Relaxed point defects in MgIn4ON4 (Pmc21)

Each is one defect in a periodic cell, named by the atoms that it adds and removes. Nearby atoms may have rearranged, and its site needn't be the most stable one. Unless it was free, the lattice is the bulk crystal's, which may come from another functional.

One interstitial Mg atom (In64Mg17N64O16, charge +1, atomic moments summing to 0.6 μB), loosely relaxed in r2SCAN+rVV10:
161
Lattice="-7.0049 0 5.6076 7.0049 0 5.6076 0 30.1519 0" pbc="T T T"
Mg -0.005 1.793 0.029
In 0.028 26.336 0.227
O -0.029 1.735 2.112
N 1.756 4.728 2.07
N -1.753 4.759 2.068
N 0.005 7.841 2.056
N -1.752 10.941 2.059
N 1.752 10.947 2.059
N -0.004 14.048 2.075
N 1.746 17.144 2.098
N -1.751 17.169 2.099
N 0.004 20.278 2.138
O 1.576 29.301 2.095
N -1.752 23.416 2.182
N 1.781 23.417 2.205
N 0.009 26.508 2.328
O -1.752 29.273 2.257
In -1.753 6.826 2.721
In 1.756 6.807 2.718
In 0.002 9.897 2.71
In -1.752 12.988 2.723
In 1.75 12.995 2.722
In -0.007 16.089 2.741
Mg 3.256 28.559 2.689
In -3.497 3.807 2.808
In -0.009 3.806 2.808
In -1.752 19.207 2.775
In 1.738 19.173 2.774
In 3.457 22.233 2.846
In 0.01 22.32 2.786
Mg -1.752 0.993 2.926
Mg 1.694 0.999 2.866
In -1.752 25.428 2.94
In 1.794 25.454 2.917
Mg -3.449 28.44 2.965
Mg -0.055 28.44 2.965
O -5.289 0.899 4.913
O 1.784 0.899 4.913
N -3.507 3.634 4.928
N 0.002 3.634 4.928
N 3.502 3.673 4.907
N -5.252 6.775 4.868
N -1.753 6.764 4.871
N 1.747 6.775 4.867
N 5.252 6.784 4.865
N -3.503 9.879 4.861
N -0.002 9.878 4.861
N 3.499 9.88 4.86
N -5.254 12.986 4.874
N -1.752 12.985 4.874
N 1.751 12.986 4.874
N 5.253 12.981 4.874
N -3.503 16.092 4.893
N 0 16.092 4.893
N 3.506 16.09 4.893
N -5.265 19.196 4.925
N -1.751 19.198 4.927
N 1.762 19.196 4.925
N 5.253 19.207 4.921
N -3.522 22.289 4.937
N 0.019 22.289 4.938
N 5.253 25.542 4.918
O 3.673 28.401 4.857
O -1.752 0.892 4.983
O 5.252 0.941 4.991
N 3.504 22.336 4.996
N -5.234 25.436 5.069
N -1.752 25.397 5.107
N 1.731 25.435 5.069
O -3.536 28.483 5.076
O 0.032 28.483 5.076
In -5.253 4.727 5.519
In -1.753 4.711 5.525
In 1.747 4.727 5.519
In 5.252 4.738 5.516
In -3.502 7.837 5.511
In -0.004 7.836 5.511
In 3.499 7.838 5.51
In -5.254 10.938 5.515
In -1.752 10.938 5.515
In 1.749 10.938 5.515
In 5.252 10.935 5.515
In -3.503 14.039 5.532
In -0.001 14.039 5.531
In 3.504 14.038 5.531
Mg -3.515 1.725 5.634
Mg 0.01 1.725 5.635
Mg 3.505 1.793 5.637
In -5.258 17.134 5.555
In -1.752 17.136 5.555
In 1.755 17.134 5.555
In 5.253 17.143 5.554
In -3.51 20.226 5.586
In 0.007 20.226 5.586
In 3.507 20.242 5.598
In -1.752 23.261 5.59
In 5.253 23.386 5.637
In -5.231 23.337 5.66
In 1.728 23.337 5.66
Mg -5.366 29.241 5.654
Mg 1.862 29.24 5.655
In 3.473 26.336 5.835
In -3.494 26.409 5.786
In -0.01 26.409 5.786
Mg -1.752 29.243 5.766
Mg 5.253 29.349 5.863
O -3.504 1.625 7.735
O -0.002 1.625 7.735
O 3.529 1.735 7.72
N -1.753 4.718 7.679
N 1.744 4.728 7.677
N -3.5 7.838 7.663
N -0.005 7.838 7.663
N 3.494 7.841 7.663
N -1.752 10.944 7.667
N 1.748 10.947 7.666
N -3.503 14.049 7.683
N -0.002 14.049 7.683
N 3.504 14.047 7.683
N 1.756 17.144 7.705
N -1.752 17.152 7.706
N -3.518 20.232 7.737
N 0.015 20.233 7.738
N 3.498 20.278 7.746
N -1.752 23.174 7.741
O 1.924 29.301 7.703
N 1.72 23.417 7.813
N 3.491 26.508 7.936
O -1.753 29.129 7.925
N -3.392 26.556 7.961
N -0.112 26.556 7.96
In -1.753 6.799 8.325
In 1.744 6.806 8.326
In -3.503 9.895 8.317
In -0.002 9.895 8.317
In 3.498 9.897 8.317
In -1.752 12.992 8.33
In 1.75 12.995 8.33
In -3.503 16.09 8.349
In -0.001 16.09 8.349
In 3.509 16.089 8.348
In -1.752 25.14 8.323
Mg 0.245 28.559 8.297
In -3.503 3.755 8.397
In -0.003 3.755 8.397
In -1.752 19.186 8.376
In 1.764 19.173 8.382
In 3.492 22.32 8.394
Mg 1.806 0.999 8.474
In 0.044 22.233 8.454
In 1.707 25.454 8.525
Mg -1.753 0.915 8.557
Mg -1.752 27.49 9.366
N -0.002 3.673 10.515
N 0.001 9.88 10.468
N -0.004 16.09 10.501
O -0.173 28.401 10.464
N -0.002 22.336 10.604
In 0.001 7.838 11.117
In -0.003 14.038 11.139
In -0.005 20.242 11.206

One interstitial In atom (In65Mg16N64O16, charge +3), loosely relaxed in r2SCAN+rVV10:
161
Lattice="-7.0049 0 5.6076 7.0049 0 5.6076 0 30.1519 0" pbc="T T T"
In 0.005 7.859 0.049
Mg 0.015 1.704 0.226
N -1.757 17.164 2.047
N 1.745 17.162 2.047
N -0.005 20.27 2.022
N -1.755 23.382 2.02
N 1.749 23.37 2.015
N -0.007 14.057 2.091
N 0.008 26.504 2.065
O 1.779 29.27 2.095
N 0.018 7.876 2.196
N -1.76 10.953 2.158
N 1.758 10.962 2.152
O -1.737 29.209 2.167
O 0.092 1.709 2.369
N 1.769 4.726 2.366
N -1.722 4.814 2.394
In -0.007 16.129 2.714
In -1.756 19.219 2.681
In 1.745 19.217 2.681
In -0.005 22.312 2.665
In -1.751 25.426 2.664
In 1.753 25.407 2.66
Mg -1.651 0.841 2.839
In -3.523 9.964 2.823
In 0.005 9.97 2.825
In 3.497 9.95 2.849
In -1.758 13.042 2.766
In 1.749 13.05 2.766
Mg 0.031 28.372 2.818
Mg 1.913 0.876 2.907
In 1.722 6.851 2.927
In -1.755 6.97 2.872
In 0.006 3.783 3.032
In -3.494 3.854 2.952
In 3.454 3.872 3.288
Mg -3.672 1.521 4.686
O -5.461 0.86 4.835
N -5.257 19.205 4.831
N -1.755 19.208 4.831
N 1.745 19.205 4.831
N 5.249 19.209 4.831
N -3.502 22.311 4.815
N -0.005 22.315 4.815
N 3.496 22.308 4.815
N -5.245 25.422 4.815
N -1.755 25.437 4.817
N 1.749 25.424 4.816
N 5.256 25.398 4.819
N -5.264 13.01 4.913
N -1.757 13.004 4.914
N 1.751 13.011 4.913
N 5.248 12.98 4.915
N -3.508 16.104 4.863
N -0.007 16.103 4.863
N 3.499 16.103 4.864
O 3.544 28.448 4.873
O 0.003 28.542 4.898
O -3.507 28.571 4.89
O 1.923 0.864 4.967
O -1.734 0.963 5.015
N 5.245 6.751 5.035
N -1.761 7.011 5.02
N -3.526 9.927 4.972
N 0.006 9.932 4.974
N 3.49 9.874 4.992
N -5.223 6.718 5.102
N 1.706 6.738 5.078
N -3.394 3.564 5.175
N -0.135 3.603 5.219
O 5.277 0.88 5.266
Mg 0.199 1.58 5.315
N 3.479 3.671 5.381
In -3.508 14.085 5.55
In -0.006 14.084 5.55
In 3.505 14.083 5.549
In -5.26 17.168 5.505
In -1.757 17.172 5.505
In 1.745 17.168 5.505
In 5.248 17.174 5.505
In -3.506 20.256 5.48
In -0.005 20.258 5.48
In 3.495 20.254 5.481
In -5.251 23.333 5.476
In -1.755 23.341 5.474
In 1.747 23.333 5.476
In 5.251 23.32 5.48
In -3.505 26.374 5.546
In 0 26.361 5.548
In -1.747 5.059 5.562
In -5.273 11.01 5.612
In -1.761 10.999 5.608
In 1.757 11.011 5.614
In 5.247 10.971 5.618
In 3.51 26.33 5.557
Mg 1.805 29.113 5.65
In 3.481 7.858 5.657
In -3.567 7.96 5.719
In 0.048 7.965 5.713
Mg -5.302 29.163 5.655
Mg -1.752 29.168 5.744
Mg 3.543 1.68 5.827
In -5.195 4.69 5.82
In 1.661 4.741 5.839
In 5.279 4.781 5.84
Mg 5.268 29.083 5.755
In -1.978 2.55 6.642
N -3.509 20.264 7.628
N -0.004 20.267 7.629
N 3.498 20.268 7.63
N -1.756 23.362 7.62
N 1.751 23.37 7.622
N -3.503 14.06 7.699
N -0.01 14.059 7.699
N 3.497 14.057 7.699
N -1.757 17.165 7.654
N 1.745 17.162 7.654
N -3.499 26.487 7.658
N -0.005 26.467 7.658
N 3.499 26.514 7.673
O 1.714 29.236 7.676
O -0.24 1.759 7.837
N -1.8 4.585 7.807
N 3.464 7.862 7.807
N -1.761 10.943 7.758
N 1.729 10.958 7.761
O -1.745 29.256 7.789
N -3.515 7.83 7.861
N -0.009 7.823 7.857
N 1.708 4.741 7.983
O -3.307 1.786 8.148
O 3.455 1.66 8.175
In -3.506 16.131 8.322
In -0.008 16.13 8.322
In 3.497 16.13 8.321
In -1.756 19.219 8.288
In 1.747 19.217 8.288
In -3.507 22.303 8.272
In -0.002 22.308 8.272
In 3.502 22.31 8.273
In -1.756 25.396 8.271
In 1.756 25.407 8.267
Mg 1.49 0.84 8.413
In -1.757 13.035 8.373
In 1.742 13.048 8.373
Mg -3.496 28.345 8.405
Mg -0.009 28.316 8.41
Mg 3.487 28.391 8.419
In -1.765 6.825 8.499
In -0.014 9.95 8.453
In 1.753 6.862 8.564
In -0.01 3.821 8.763
Mg -1.737 0.722 8.888
N 0.002 22.31 10.423
N -0.009 16.102 10.471
O -0.024 28.438 10.481
N -0.001 9.873 10.595
N 0.009 3.657 10.858
In -0.002 20.255 11.088
In -0.013 14.083 11.157
In 0 26.327 11.164

One interstitial In atom (In65Mg16N64O16, charge +1), loosely relaxed in r2SCAN+rVV10:
161
Lattice="-7.0049 0 5.6076 7.0049 0 5.6076 0 30.1519 0" pbc="T T T"
Mg 0.05 1.796 0.094
In -0.011 26.293 0.115
O 0.053 1.745 2.133
N -1.755 4.73 2.123
N 1.749 4.752 2.123
N -0.002 7.845 2.106
N -1.755 10.95 2.099
N 1.747 10.949 2.1
N -0.005 14.055 2.097
N -1.758 17.164 2.102
N 1.745 17.157 2.101
N -0.003 20.267 2.113
N -1.76 23.353 2.125
N 1.771 23.372 2.121
N 0.013 26.407 2.204
O 1.83 29.278 2.199
O -1.759 29.231 2.448
Mg 0.098 28.384 2.624
Mg -1.757 1.074 2.709
In -1.756 12.995 2.749
In 1.745 12.994 2.75
In -0.007 16.095 2.75
In 3.5 3.783 2.83
In -1.754 6.808 2.763
In 1.753 6.818 2.773
In -0.004 9.897 2.756
In -1.76 19.201 2.758
In 1.744 19.19 2.758
In 0.001 22.304 2.763
In -1.757 25.384 2.813
In 1.802 25.41 2.764
Mg 1.757 0.978 2.927
In -3.517 3.804 2.875
In 0.006 3.806 2.875
Mg 3.23 28.407 3.302
Mg -1.757 29.209 4.55
O -3.67 28.392 4.671
O 0.151 28.393 4.672
O -1.757 0.988 4.772
N 3.489 3.677 4.949
N -5.255 6.793 4.92
N -1.754 6.791 4.913
N 1.748 6.793 4.92
N 5.251 6.778 4.928
N -3.507 9.888 4.906
N -0.005 9.888 4.906
N 3.499 9.886 4.906
N -5.259 12.987 4.901
N -1.756 12.989 4.901
N 1.747 12.987 4.901
N 5.249 12.988 4.901
N -3.509 16.09 4.902
N -0.007 16.09 4.901
N 3.495 16.091 4.902
N -5.261 19.194 4.909
N -1.759 19.192 4.908
N 1.743 19.194 4.909
N 5.245 19.193 4.91
N -3.504 22.295 4.915
N -0.015 22.294 4.915
N 3.492 22.289 4.924
N -5.29 25.372 4.919
N 1.773 25.375 4.92
N 5.247 25.394 4.929
O -5.24 0.923 4.981
O 1.725 0.924 4.98
N -3.508 3.676 4.991
N -0.003 3.677 4.992
N -1.757 25.403 4.969
O 5.248 1.018 5.182
O 3.365 28.412 5.286
In -3.556 26.404 5.53
In 0.039 26.408 5.535
Mg 5.246 29.235 5.452
Mg -3.45 1.747 5.641
Mg -0.065 1.749 5.641
In -5.262 4.742 5.575
In -1.756 4.746 5.577
In 1.752 4.742 5.576
In 5.249 4.715 5.569
In -3.503 7.844 5.561
In -0.005 7.844 5.561
In 3.501 7.841 5.562
In -5.259 10.939 5.556
In -1.756 10.941 5.556
In 1.748 10.939 5.555
In 5.249 10.94 5.555
In -3.508 14.036 5.553
In -0.004 14.036 5.552
In 3.498 14.037 5.553
In -5.26 17.133 5.557
In -1.758 17.133 5.556
In 1.744 17.133 5.556
In 5.247 17.133 5.558
In -3.508 20.229 5.562
In -0.009 20.229 5.562
In 3.494 20.225 5.572
In -5.255 23.303 5.58
In -1.759 23.324 5.587
In 1.735 23.305 5.579
In 5.245 23.305 5.588
Mg 3.44 1.795 5.702
In 3.5 26.293 5.724
Mg -5.126 29.281 5.778
Mg 1.608 29.282 5.778
In -1.764 28.229 7.031
O 3.436 1.742 7.742
N -1.756 4.754 7.73
N 1.746 4.751 7.731
N -3.501 7.85 7.714
N -0.006 7.85 7.714
N 3.499 7.846 7.714
N 1.749 10.949 7.707
N -1.755 10.952 7.707
N -3.508 14.052 7.704
N -0.004 14.053 7.704
N 3.498 14.055 7.704
N -1.757 17.152 7.707
N 1.745 17.157 7.708
N -3.507 20.255 7.714
N -0.012 20.254 7.714
N 3.488 20.267 7.721
N -1.76 23.363 7.739
N 1.713 23.372 7.728
O -3.454 1.676 7.785
O -0.063 1.676 7.785
N 3.477 26.407 7.813
N -3.439 26.642 7.764
N -0.076 26.641 7.765
O 1.654 29.278 7.806
Mg 3.386 28.384 8.232
In -0.007 3.784 8.438
In -1.754 6.815 8.388
In 1.744 6.818 8.38
In -3.505 9.901 8.363
In -0.004 9.901 8.363
In 3.5 9.898 8.363
In -1.756 12.996 8.358
In 1.748 12.994 8.357
In -3.51 16.091 8.358
In -0.005 16.091 8.358
In 3.497 16.095 8.358
In -1.76 19.183 8.366
In 1.742 19.19 8.365
In -3.507 22.277 8.382
In -0.014 22.277 8.382
In 3.484 22.304 8.371
In -1.758 25.381 8.394
In 1.686 25.41 8.37
Mg 1.731 0.976 8.536
Mg -1.758 1.007 8.719
Mg 0.251 28.407 8.906
O -1.76 29.138 8.913
N -0.005 9.885 10.513
N -0.007 16.091 10.51
N -0.008 22.289 10.532
N 0.004 3.678 10.557
O 0.121 28.412 10.893
In -0.004 7.841 11.17
In -0.004 14.037 11.16
In -0.008 20.224 11.179

One interstitial In atom (In65Mg16N64O16, charge +2, atomic moments summing to 0.7 μB), loosely relaxed in r2SCAN+rVV10:
161
Lattice="-7.0049 0 5.6076 7.0049 0 5.6076 0 30.1519 0" pbc="T T T"
In -0.002 7.866 0.023
Mg 0.025 1.716 0.178
N -0.002 20.268 2.05
N 1.755 23.363 2.046
N -1.765 10.967 2.144
N 1.752 10.976 2.14
N -0.01 14.067 2.096
N -1.757 17.168 2.069
N 1.744 17.166 2.068
N -1.749 23.373 2.051
N 0.014 26.487 2.095
O 1.777 29.261 2.118
N 0.01 7.894 2.17
O -1.729 29.199 2.17
O 0.098 1.701 2.273
N 1.766 4.735 2.31
N -1.704 4.816 2.343
In -0.007 16.125 2.731
In -1.753 19.215 2.708
In 1.747 19.213 2.708
In 0.002 22.308 2.695
In -1.744 25.42 2.696
In 1.761 25.404 2.694
Mg -1.617 0.849 2.827
In -1.757 6.958 2.837
In 3.492 9.949 2.829
In -0.001 9.97 2.808
In -1.762 13.04 2.764
In 1.745 13.047 2.764
Mg -3.508 28.389 2.823
Mg 0.032 28.366 2.83
Mg 3.508 28.353 2.813
Mg 1.864 0.884 2.935
In -3.491 3.86 2.868
In 1.718 6.852 2.879
In 0.016 3.762 2.996
In 3.435 3.888 3.274
Mg -3.668 1.542 4.608
O -5.449 0.843 4.793
N -3.497 22.305 4.845
N 0 22.31 4.846
N 3.502 22.303 4.846
N -5.238 25.411 4.849
N -5.266 13.019 4.913
N -1.761 13.014 4.913
N 1.748 13.019 4.912
N 5.245 12.993 4.914
N -3.508 16.11 4.88
N -0.006 16.108 4.88
N 3.499 16.109 4.881
N -5.255 19.205 4.857
N -1.752 19.207 4.858
N 1.748 19.205 4.858
N 5.253 19.209 4.858
N -1.752 25.424 4.85
N 1.755 25.413 4.85
N 5.259 25.391 4.852
O 3.539 28.435 4.894
O -3.502 28.538 4.91
O 0 28.5 4.914
O 1.881 0.865 5.005
O -1.734 0.958 4.991
N 1.711 6.767 5.032
N 5.243 6.765 5.003
N -1.764 7.006 4.986
N -3.529 9.935 4.954
N 0 9.944 4.957
N 3.488 9.89 4.973
N -3.413 3.575 5.102
N -5.234 6.739 5.069
O 5.286 0.871 5.223
N -0.115 3.626 5.168
N 3.482 3.682 5.369
Mg 0.199 1.633 5.522
In -1.735 5.043 5.518
In -5.26 17.164 5.527
In -1.757 17.166 5.527
In 1.745 17.164 5.527
In 5.249 17.169 5.528
In 3.499 20.25 5.509
In -3.503 20.251 5.508
In -0.002 20.254 5.508
In -5.245 23.33 5.507
In -1.751 23.338 5.505
In 1.752 23.33 5.507
In 5.256 23.319 5.511
In 3.481 7.863 5.629
In -5.276 11.005 5.599
In -1.767 10.997 5.596
In 1.752 11.007 5.601
In 5.243 10.972 5.603
In -3.511 14.081 5.555
In -0.008 14.079 5.555
In 3.501 14.079 5.554
In 3.514 26.333 5.587
In -3.499 26.376 5.576
In 0.002 26.357 5.578
In -3.564 7.953 5.686
In 0.04 7.961 5.679
Mg 1.793 29.117 5.656
Mg -5.291 29.179 5.665
Mg -1.75 29.187 5.738
Mg 3.549 1.686 5.789
In -5.203 4.696 5.761
In 1.661 4.769 5.792
In 5.298 4.782 5.791
Mg 5.273 29.098 5.752
In -2.106 2.556 6.624
O -0.208 1.723 7.708
N -1.767 10.96 7.746
N 1.725 10.971 7.749
N -3.507 14.071 7.704
N -0.013 14.068 7.704
N 3.492 14.068 7.704
N -1.757 17.17 7.676
N 1.745 17.167 7.676
N -3.506 20.262 7.656
N -0.001 20.267 7.657
N 3.501 20.266 7.657
N -1.752 23.356 7.651
N 1.757 23.363 7.653
N 0 26.449 7.691
N -3.495 26.48 7.691
N 3.507 26.499 7.705
O 1.717 29.196 7.684
N -1.82 4.587 7.772
N -3.517 7.849 7.83
N -0.016 7.843 7.825
N 3.464 7.875 7.781
O -1.739 29.235 7.794
N 1.705 4.766 7.932
O 3.466 1.635 8.124
O -3.34 1.767 8.191
In -3.507 16.129 8.339
In -0.008 16.126 8.339
In 3.496 16.127 8.338
In -1.752 19.216 8.315
In 1.749 19.214 8.315
In -3.501 22.3 8.303
In 0.003 22.306 8.302
In 3.507 22.305 8.302
In -1.753 25.393 8.303
In 1.763 25.403 8.3
Mg 1.512 0.824 8.372
In -0.02 9.949 8.431
In 3.479 9.96 8.412
In -1.761 13.034 8.372
In 1.739 13.043 8.372
Mg -0.004 28.308 8.429
In -1.77 6.82 8.462
In 1.746 6.87 8.531
In -0.011 3.814 8.678
Mg -1.724 0.733 8.846
N -0.008 16.108 10.488
N 0.007 22.306 10.453
O -0.015 28.419 10.505
N -0.007 9.89 10.575
N 0.011 3.655 10.777
In 0.001 20.252 11.115
In -0.015 14.078 11.162
In 0.007 26.327 11.194

O in place of one N atom (In64Mg16N63O17, charge +1), relaxed in r2SCAN+rVV10:
160
Lattice="-7.0049 0 5.6076 7.0049 0 5.6076 0 30.1519 0" pbc="T T T"
Mg 0 1.749 0.018
O 0 1.681 2.113
N -1.751 4.733 2.106
N 1.751 4.733 2.106
N 0 7.843 2.112
N -1.751 10.952 2.118
N 1.751 10.952 2.118
N 0 14.06 2.121
N -1.752 17.168 2.123
N 1.752 17.168 2.123
N 0 20.274 2.131
N -1.732 23.387 2.146
N 1.732 23.387 2.146
O 0 26.493 2.165
O -1.735 29.201 2.152
O 1.734 29.201 2.152
In -3.499 3.757 2.824
In 0 3.76 2.823
In 3.499 3.757 2.823
In -1.751 6.799 2.769
In 1.751 6.799 2.769
In 0 9.893 2.77
In -1.751 12.996 2.772
In 1.751 12.996 2.772
In 0 16.099 2.773
In -1.752 19.201 2.779
In 1.751 19.201 2.779
In 0 22.297 2.805
In -1.81 25.403 2.808
In 1.808 25.404 2.808
Mg -1.742 0.924 2.871
Mg 1.742 0.924 2.872
Mg -3.507 28.444 2.858
Mg 0 28.419 2.856
Mg 3.507 28.444 2.858
O -5.255 0.903 4.93
O -1.747 0.903 4.928
O 1.746 0.904 4.929
O 5.255 0.903 4.93
N -3.502 3.655 4.946
N 0 3.659 4.945
N 3.502 3.655 4.946
N -5.253 6.779 4.919
N -1.752 6.779 4.919
N 1.752 6.779 4.919
N 5.253 6.779 4.919
N -3.502 9.887 4.922
N 0 9.885 4.922
N 3.503 9.887 4.922
N -5.254 12.993 4.924
N -1.751 12.993 4.924
N 1.751 12.993 4.924
N 5.254 12.993 4.924
N -3.502 16.1 4.926
N 0 16.1 4.926
N 3.502 16.1 4.926
N -5.252 19.21 4.931
N -1.751 19.207 4.931
N 1.75 19.207 4.931
N 5.251 19.209 4.931
N -3.495 22.321 4.945
N 3.495 22.321 4.945
N -1.731 25.431 4.944
N 1.73 25.432 4.944
O 0 28.422 4.932
N 0 22.317 4.956
N -5.241 25.422 4.994
N 5.24 25.422 4.995
O -3.501 28.453 4.957
O 3.501 28.453 4.957
Mg -3.501 1.745 5.625
Mg 3.5 1.745 5.625
Mg 0 1.751 5.628
In -5.253 4.719 5.556
In -1.752 4.72 5.556
In 1.752 4.719 5.556
In 5.253 4.719 5.555
In -3.503 7.835 5.566
In 0 7.834 5.566
In 3.503 7.835 5.566
In -5.254 10.94 5.573
In -1.751 10.94 5.573
In 1.751 10.94 5.573
In 5.254 10.94 5.573
In -3.503 14.042 5.576
In 0 14.043 5.576
In 3.503 14.042 5.576
In -5.253 17.146 5.578
In -1.752 17.144 5.58
In 1.751 17.144 5.58
In 5.253 17.146 5.578
In -3.5 20.249 5.586
In 0 20.245 5.591
In 3.5 20.249 5.586
In -5.254 23.334 5.603
In 5.253 23.334 5.602
In -1.748 23.353 5.616
In 1.748 23.353 5.615
In -3.482 26.42 5.67
In -0.001 26.407 5.715
In 3.48 26.419 5.671
Mg -1.747 29.249 5.694
Mg 1.746 29.249 5.693
Mg -5.245 29.253 5.703
Mg 5.244 29.253 5.703
O -3.51 1.674 7.724
O 0 1.687 7.725
O 3.51 1.674 7.724
N -1.754 4.731 7.714
N 1.754 4.731 7.714
N -3.503 7.844 7.72
N 0 7.841 7.72
N 3.503 7.844 7.719
N -1.75 10.951 7.726
N 1.751 10.951 7.726
N -3.502 14.059 7.729
N 0 14.061 7.729
N 3.502 14.059 7.729
N -1.752 17.171 7.732
N 1.752 17.171 7.732
N -3.506 20.281 7.739
N 0 20.279 7.741
N 3.506 20.281 7.739
N -1.758 23.393 7.767
N 1.757 23.393 7.767
N -3.51 26.509 7.798
N -0.001 26.501 7.838
N 3.509 26.51 7.799
O -1.748 29.232 7.753
O 1.747 29.232 7.753
In 0 3.764 8.432
In -1.753 6.799 8.377
In 1.753 6.799 8.377
In -3.502 9.894 8.377
In 0 9.892 8.377
In 3.503 9.894 8.377
In -1.751 12.996 8.38
In 1.751 12.995 8.38
In -3.502 16.099 8.381
In 0 16.101 8.381
In 3.502 16.099 8.381
In -1.753 19.206 8.386
In 1.752 19.206 8.386
In -3.506 22.311 8.398
In 0 22.315 8.392
In 3.506 22.311 8.398
In -1.758 25.441 8.424
In 1.757 25.44 8.424
Mg -1.752 0.938 8.478
Mg 1.752 0.939 8.478
Mg 0 28.451 8.465
N 0 9.885 10.529
N 0 16.102 10.533
N 0 22.314 10.545
N 0 3.658 10.553
O 0 28.441 10.596
In 0 7.833 11.173
In 0 14.044 11.184
In -0.001 20.246 11.193
In 0 26.402 11.187

O in place of one Mg atom (In64Mg15N64O17, charge -2), loosely relaxed in r2SCAN+rVV10:
160
Lattice="-7.0049 0 5.6076 7.0049 0 5.6076 0 30.1519 0" pbc="T T T"
In 0.011 14.045 0.016
In -0.003 20.258 0.017
In -0.012 26.443 0.025
O 0.022 2.802 0.405
O -1.804 29.219 2.049
O 1.784 29.219 2.047
N -1.778 4.767 2.089
N 1.784 4.772 2.091
N 0.01 7.846 2.148
N -1.739 10.954 2.161
N 1.766 10.954 2.161
N 0.011 14.059 2.17
N -1.747 17.161 2.172
N 1.756 17.161 2.172
N -0.003 20.258 2.168
N -1.756 23.364 2.158
N 1.736 23.364 2.157
N -0.012 26.505 2.153
In 0.003 3.603 2.572
Mg -0.01 28.497 2.75
In -1.737 6.762 2.811
In 1.759 6.765 2.812
In -3.49 9.874 2.807
In 0.013 9.877 2.804
In -1.74 12.989 2.818
In 1.762 12.989 2.818
In -3.498 16.101 2.822
In 0.004 16.102 2.822
In 3.507 16.101 2.822
In -1.755 19.213 2.821
In 1.749 19.213 2.821
In -3.509 22.332 2.809
In -0.01 22.322 2.809
In 3.489 22.331 2.809
In -1.753 25.459 2.781
In 1.728 25.458 2.781
Mg -1.843 0.871 2.905
Mg 1.826 0.871 2.902
O -0.009 1.519 2.93
O -4.89 0.748 4.559
O 4.879 0.75 4.563
N 0.002 3.745 4.793
N -3.477 3.702 4.913
N 3.478 3.701 4.913
N -5.236 6.847 4.91
N 5.258 6.844 4.91
N -5.28 25.393 4.937
N -1.753 25.389 4.937
N 1.728 25.389 4.937
N 5.255 25.393 4.938
O -3.492 28.344 4.874
O 3.472 28.345 4.875
O -0.011 28.431 4.86
O -1.838 0.875 4.953
O 1.822 0.873 4.951
N -1.746 6.798 4.96
N 1.768 6.799 4.961
N -3.486 9.912 4.958
N 0.013 9.901 4.956
N 3.512 9.911 4.958
N -5.243 12.999 4.971
N -1.739 13 4.971
N 1.761 13 4.971
N 5.265 12.999 4.971
N -3.499 16.097 4.975
N 0.004 16.101 4.975
N 3.506 16.097 4.975
N -5.255 19.197 4.974
N -1.757 19.198 4.974
N 1.75 19.198 4.974
N 5.249 19.198 4.974
N -3.514 22.302 4.963
N -0.01 22.288 4.961
N 3.494 22.302 4.963
Mg -0.007 1.713 5.178
Mg -3.551 1.74 5.534
Mg 3.533 1.738 5.532
In -1.7 4.677 5.555
In 1.704 4.679 5.554
In -5.16 4.783 5.565
In 5.163 4.779 5.564
In -6.995 7.826 5.601
In -3.486 7.843 5.598
In 0.01 7.825 5.589
In 3.509 7.842 5.598
In -5.241 10.936 5.615
In -1.734 10.938 5.617
In 1.76 10.938 5.617
In 5.267 10.936 5.615
In -3.491 14.043 5.624
In 0.011 14.047 5.624
In 3.514 14.043 5.624
In -5.249 17.153 5.627
In -1.749 17.153 5.627
In 1.756 17.153 5.627
In 5.257 17.153 5.627
In -3.506 20.266 5.624
In -0.004 20.257 5.624
In 3.5 20.266 5.624
In -5.27 23.365 5.615
In -1.756 23.361 5.613
In 1.736 23.361 5.613
In 5.25 23.365 5.616
In -3.518 26.387 5.64
In -0.013 26.428 5.629
In 3.493 26.387 5.64
Mg -1.786 29.213 5.615
Mg 1.765 29.212 5.614
Mg -5.257 29.324 5.564
Mg 5.237 29.324 5.566
O -3.555 1.728 7.605
O -0.005 1.653 7.575
O 3.542 1.728 7.603
O -1.758 29.146 7.624
O 1.739 29.145 7.623
N -1.701 4.701 7.739
N 1.707 4.703 7.738
N 0.01 7.849 7.74
N -3.493 7.848 7.75
N 3.515 7.847 7.751
N -1.735 10.954 7.77
N 1.762 10.954 7.77
N -3.491 14.058 7.777
N 0.011 14.06 7.777
N 3.513 14.058 7.777
N -1.748 17.161 7.78
N 1.756 17.162 7.78
N -3.507 20.264 7.776
N -0.003 20.256 7.776
N 3.501 20.264 7.777
N -1.759 23.352 7.763
N 1.739 23.352 7.763
N -3.514 26.45 7.763
N 3.49 26.449 7.763
N -0.013 26.465 7.758
Mg -1.787 0.88 8.276
Mg 1.775 0.879 8.274
In -3.498 3.72 8.396
In 3.502 3.719 8.396
In -1.735 6.753 8.369
In 1.757 6.754 8.369
In -3.487 9.875 8.415
In 0.014 9.871 8.419
In -1.74 12.99 8.426
In 1.762 12.989 8.426
In 0.004 16.103 8.43
In -1.757 19.213 8.429
In 1.751 19.214 8.428
In -0.01 22.319 8.417
In -1.76 25.442 8.388
In 1.735 25.442 8.388
Mg -3.489 28.41 8.399
Mg -0.01 28.43 8.384
Mg 3.469 28.409 8.399
In 0.003 3.572 8.461
O -0.01 28.439 10.484
N 0.002 3.813 10.638
N 0.013 9.901 10.571
N 0.004 16.099 10.583
N -0.01 22.291 10.57
